Relaxed point defects in B7N7C2 (Cm)

Each is one defect in a periodic cell, named by the atoms that it adds and removes. Nearby atoms may have rearranged, and its site needn't be the most stable one. Unless it was free, the lattice is the bulk crystal's, which may come from another functional.

B in place of one C atom (B141C39N140, charge -1), loosely relaxed in r2SCAN+rVV10:
320
Lattice="5.7816 0 -13.0559 2.8908 12.4766 -6.5279 17.3074 0 -0.0155" pbc="T T T"
N 18.761 12.468 -19.554
B 21.644 12.474 -19.56
N 23.856 8.802 -16.352
C 23.867 11.247 -16.362
B 18.055 6.253 -16.33
N 19.501 6.258 -16.333
B 22.386 6.265 -16.333
N 23.825 6.273 -16.339
B 7.254 7.521 -16.33
N 8.688 7.476 -16.334
B 11.571 7.461 -16.326
N 13.008 7.464 -16.326
B 15.877 7.47 -16.32
N 17.321 7.489 -16.328
B 20.223 7.51 -16.33
N 21.674 7.517 -16.337
B 9.42 8.71 -16.337
N 10.851 8.711 -16.334
B 13.709 8.726 -16.312
N 15.15 8.72 -16.31
B 18.035 8.741 -16.322
N 19.48 8.742 -16.327
B 22.391 8.777 -16.341
C 7.254 10.035 -16.345
C 8.672 10.023 -16.348
B 11.54 9.966 -16.324
N 12.977 9.978 -16.302
B 15.861 9.978 -16.307
N 17.304 9.981 -16.32
B 20.193 9.992 -16.323
N 21.639 9.995 -16.338
C 9.387 11.23 -16.347
N 10.787 11.222 -16.334
B 13.692 11.231 -16.301
N 15.134 11.226 -16.294
B 18.021 11.232 -16.312
N 19.462 11.229 -16.331
B 22.347 11.247 -16.343
B 14.422 0.002 -13.06
N 20.193 -0.001 -13.057
B 7.936 1.232 -13.081
C 9.438 1.229 -13.105
B 20.917 1.247 -13.052
N 22.352 1.248 -13.076
B 12.302 1.255 -13.099
N 13.753 1.26 -13.079
N 7.213 2.489 -13.074
C 10.135 2.465 -13.104
C 11.525 2.52 -13.108
B 14.45 2.515 -13.065
N 20.198 2.498 -13.062
B 23.085 2.488 -13.07
B 7.961 3.712 -13.078
N 9.413 3.701 -13.093
B 20.927 3.74 -13.065
N 22.367 3.74 -13.073
B 12.289 3.789 -13.09
N 13.743 3.778 -13.079
N 18.05 3.764 -13.051
B 5.797 4.976 -13.061
N 7.241 4.974 -13.071
B 10.131 4.973 -13.082
N 11.566 5.037 -13.084
B 14.456 5.017 -13.068
N 15.901 5.019 -13.065
B 18.77 5.013 -13.062
N 20.211 4.993 -13.072
B 7.956 6.223 -13.065
N 9.393 6.225 -13.073
B 20.941 6.23 -13.073
N 22.383 6.228 -13.077
B 12.282 6.272 -13.07
N 13.731 6.269 -13.071
B 16.616 6.269 -13.067
N 18.058 6.278 -13.072
B 5.8 7.47 -13.056
N 7.234 7.476 -13.057
B 10.105 7.484 -13.058
N 11.547 7.509 -13.065
B 14.452 7.513 -13.065
N 15.905 7.524 -13.071
B 18.791 7.525 -13.077
N 20.226 7.482 -13.08
N 13.709 8.748 -13.061
B 20.955 8.715 -13.08
N 22.386 8.718 -13.075
B 12.263 8.753 -13.056
B 16.62 8.781 -13.074
N 18.086 8.807 -13.084
N 11.529 9.991 -13.05
B 14.421 9.995 -13.055
N 15.867 9.999 -13.07
C 18.79 10.039 -13.092
C 20.208 10.027 -13.092
B 23.074 9.972 -13.059
N 13.69 11.233 -13.062
B 16.574 11.25 -13.076
C 18.094 11.249 -13.095
C 20.921 11.234 -13.088
N 22.322 11.225 -13.069
B 16.593 1.248 -13.03
N 18.039 1.25 -13.028
N 15.894 2.511 -13.036
B 18.757 2.503 -13.044
B 16.609 3.759 -13.048
B 7.935 8.735 -13.038
N 9.374 8.732 -13.042
N 7.203 9.985 -13.021
B 10.088 9.986 -13.032
B 7.919 11.234 -13.013
N 9.36 11.233 -13.014
B 12.25 11.236 -13.039
C 4.392 0.001 -9.823
C 5.816 0 -9.825
B 8.626 0.001 -9.796
N 10.064 0.001 -9.768
B 12.964 0 -9.772
N 14.407 0.001 -9.79
B 17.284 0 -9.797
N 18.72 0 -9.805
C 6.496 1.246 -9.818
B 10.802 1.248 -9.778
N 12.244 1.25 -9.764
B 15.13 1.247 -9.786
N 16.572 1.248 -9.805
B 19.455 1.23 -9.816
C 20.976 1.231 -9.834
N 7.896 1.255 -9.802
C 4.364 2.442 -9.817
C 5.781 2.454 -9.819
B 8.649 2.511 -9.798
N 10.086 2.499 -9.775
B 12.969 2.499 -9.781
N 14.412 2.496 -9.794
B 17.302 2.486 -9.796
N 18.748 2.482 -9.811
B 10.818 3.749 -9.788
B 15.143 3.735 -9.796
N 16.589 3.736 -9.8
B 19.5 3.7 -9.815
N 20.965 3.675 -9.825
B 6.529 3.767 -9.81
N 7.96 3.767 -9.808
N 12.259 3.757 -9.781
B 4.363 4.956 -9.803
N 5.797 5.001 -9.806
B 8.681 5.015 -9.803
N 10.117 5.013 -9.803
B 12.987 5.006 -9.795
N 14.43 4.988 -9.801
B 17.331 4.967 -9.804
N 18.783 4.96 -9.811
B 15.164 6.223 -9.804
N 16.61 6.218 -9.806
B 19.495 6.212 -9.807
N 20.935 6.204 -9.812
B 6.512 6.253 -9.799
N 7.955 6.258 -9.803
B 10.839 6.264 -9.802
N 12.28 6.273 -9.804
B 4.334 7.47 -9.785
N 5.776 7.488 -9.794
B 8.677 7.509 -9.795
N 10.128 7.517 -9.803
B 13.015 7.521 -9.809
N 14.452 7.476 -9.811
B 17.335 7.461 -9.802
N 18.772 7.464 -9.803
B 6.492 8.74 -9.783
N 7.935 8.741 -9.789
B 15.182 8.71 -9.813
N 16.616 8.71 -9.808
B 19.473 8.725 -9.786
N 20.913 8.72 -9.788
B 10.845 8.778 -9.803
N 12.311 8.803 -9.816
N 5.759 9.98 -9.778
B 8.648 9.992 -9.775
N 10.094 9.995 -9.796
C 13.016 10.036 -9.824
C 14.435 10.024 -9.827
B 17.303 9.966 -9.795
N 18.742 9.977 -9.773
B 21.626 9.978 -9.778
B 6.479 11.231 -9.757
N 7.917 11.228 -9.778
B 10.8 11.249 -9.799
C 12.322 11.247 -9.825
C 15.15 11.231 -9.824
N 16.553 11.221 -9.806
B 19.458 11.229 -9.766
N 20.898 11.226 -9.764
C 15.926 0.002 -6.571
C 17.35 0.002 -6.57
C 15.202 1.232 -6.567
C 18.03 1.247 -6.56
C 15.898 2.442 -6.565
C 17.315 2.453 -6.565
N 15.192 3.674 -6.557
B 18.062 3.765 -6.551
N 17.332 4.999 -6.552
B 9.406 8.692 -6.552
N 6.53 8.782 -6.559
C 7.244 10.016 -6.569
C 8.659 9.99 -6.57
B 5.028 11.237 -6.551
C 6.539 11.225 -6.573
C 9.365 11.207 -6.567
C 8.682 12.424 -6.579
C 7.266 12.456 -6.579
N 4.291 0.003 -6.478
B 7.192 0.003 -6.488
N 8.633 0.004 -6.514
B 11.512 0.002 -6.526
N 12.947 0.002 -6.536
B 20.159 0.003 -6.525
B 5.027 1.249 -6.482
B 9.358 1.247 -6.509
N 10.798 1.249 -6.532
B 13.682 1.231 -6.548
N 6.469 1.25 -6.483
N 19.431 1.256 -6.539
N 4.312 2.498 -6.489
B 7.197 2.497 -6.5
N 8.638 2.494 -6.519
B 11.53 2.486 -6.525
N 12.975 2.482 -6.541
B 20.182 2.51 -6.528
B 5.044 3.747 -6.505
B 9.372 3.732 -6.524
N 10.816 3.733 -6.53
B 13.727 3.7 -6.546
N 6.484 3.751 -6.509
N 19.493 3.764 -6.545
B 2.907 5.01 -6.525
N 4.342 5.006 -6.525
B 7.212 5 -6.524
N 8.654 4.978 -6.533
B 11.559 4.966 -6.535
N 13.01 4.958 -6.543
B 15.898 4.954 -6.55
B 9.392 6.212 -6.538
N 10.838 6.214 -6.54
B 13.723 6.21 -6.54
N 15.164 6.202 -6.545
B 18.047 6.25 -6.544
B 5.066 6.256 -6.532
N 6.504 6.262 -6.538
N 19.49 6.252 -6.547
B 2.905 7.502 -6.529
N 4.352 7.505 -6.538
B 7.241 7.51 -6.547
N 8.676 7.456 -6.549
B 11.563 7.46 -6.538
N 13.002 7.459 -6.537
B 15.87 7.469 -6.534
N 17.313 7.484 -6.542
N 10.843 8.701 -6.546
B 13.701 8.724 -6.521
N 15.144 8.717 -6.523
B 18.03 8.735 -6.536
N 19.471 8.735 -6.542
B 5.071 8.765 -6.546
N 4.318 9.983 -6.544
B 11.531 9.965 -6.533
N 12.977 9.974 -6.508
B 15.863 9.973 -6.516
N 17.304 9.977 -6.533
B 20.186 9.985 -6.54
N 10.785 11.212 -6.548
B 13.7 11.224 -6.502
N 15.144 11.221 -6.5
B 18.023 11.228 -6.523
N 19.46 11.226 -6.548
N 4.299 12.472 -6.54
N 7.175 0.001 -3.261
C 10.155 0 -3.302
C 11.58 0 -3.305
B 14.391 0 -3.264
B 7.91 1.23 -3.267
C 9.432 1.231 -3.297
C 12.259 1.247 -3.296
N 13.663 1.255 -3.277
C 10.126 2.442 -3.296
N 7.203 2.482 -3.264
C 11.545 2.453 -3.299
B 14.413 2.511 -3.266
N 5.044 3.737 -3.254
B 7.953 3.699 -3.269
N 9.42 3.674 -3.286
B 12.292 3.767 -3.284
N 13.725 3.767 -3.28
B 16.583 3.752 -3.256
N 18.022 3.757 -3.259
B 1.444 5.007 -3.256
N 2.885 4.989 -3.265
B 5.786 4.967 -3.261
N 7.237 4.96 -3.269
B 10.125 4.955 -3.279
N 11.561 5.001 -3.283
B 14.445 5.016 -3.273
N 15.881 5.014 -3.274
B 3.62 6.223 -3.268
N 5.064 6.219 -3.272
B 7.948 6.212 -3.268
N 9.39 6.203 -3.275
B 1.425 0 -3.218
N 2.863 -0.001 -3.237
B 5.739 0.001 -3.23
N 15.83 0 -3.234
B 3.589 1.247 -3.22
N 5.027 1.248 -3.242
B 16.568 1.248 -3.236
N 18.008 1.25 -3.234
B 1.429 2.499 -3.23
N 2.868 2.497 -3.244
B 5.757 2.486 -3.226
N 15.851 2.5 -3.243
B 3.601 3.736 -3.249
B 17.287 -0.001 -0.014
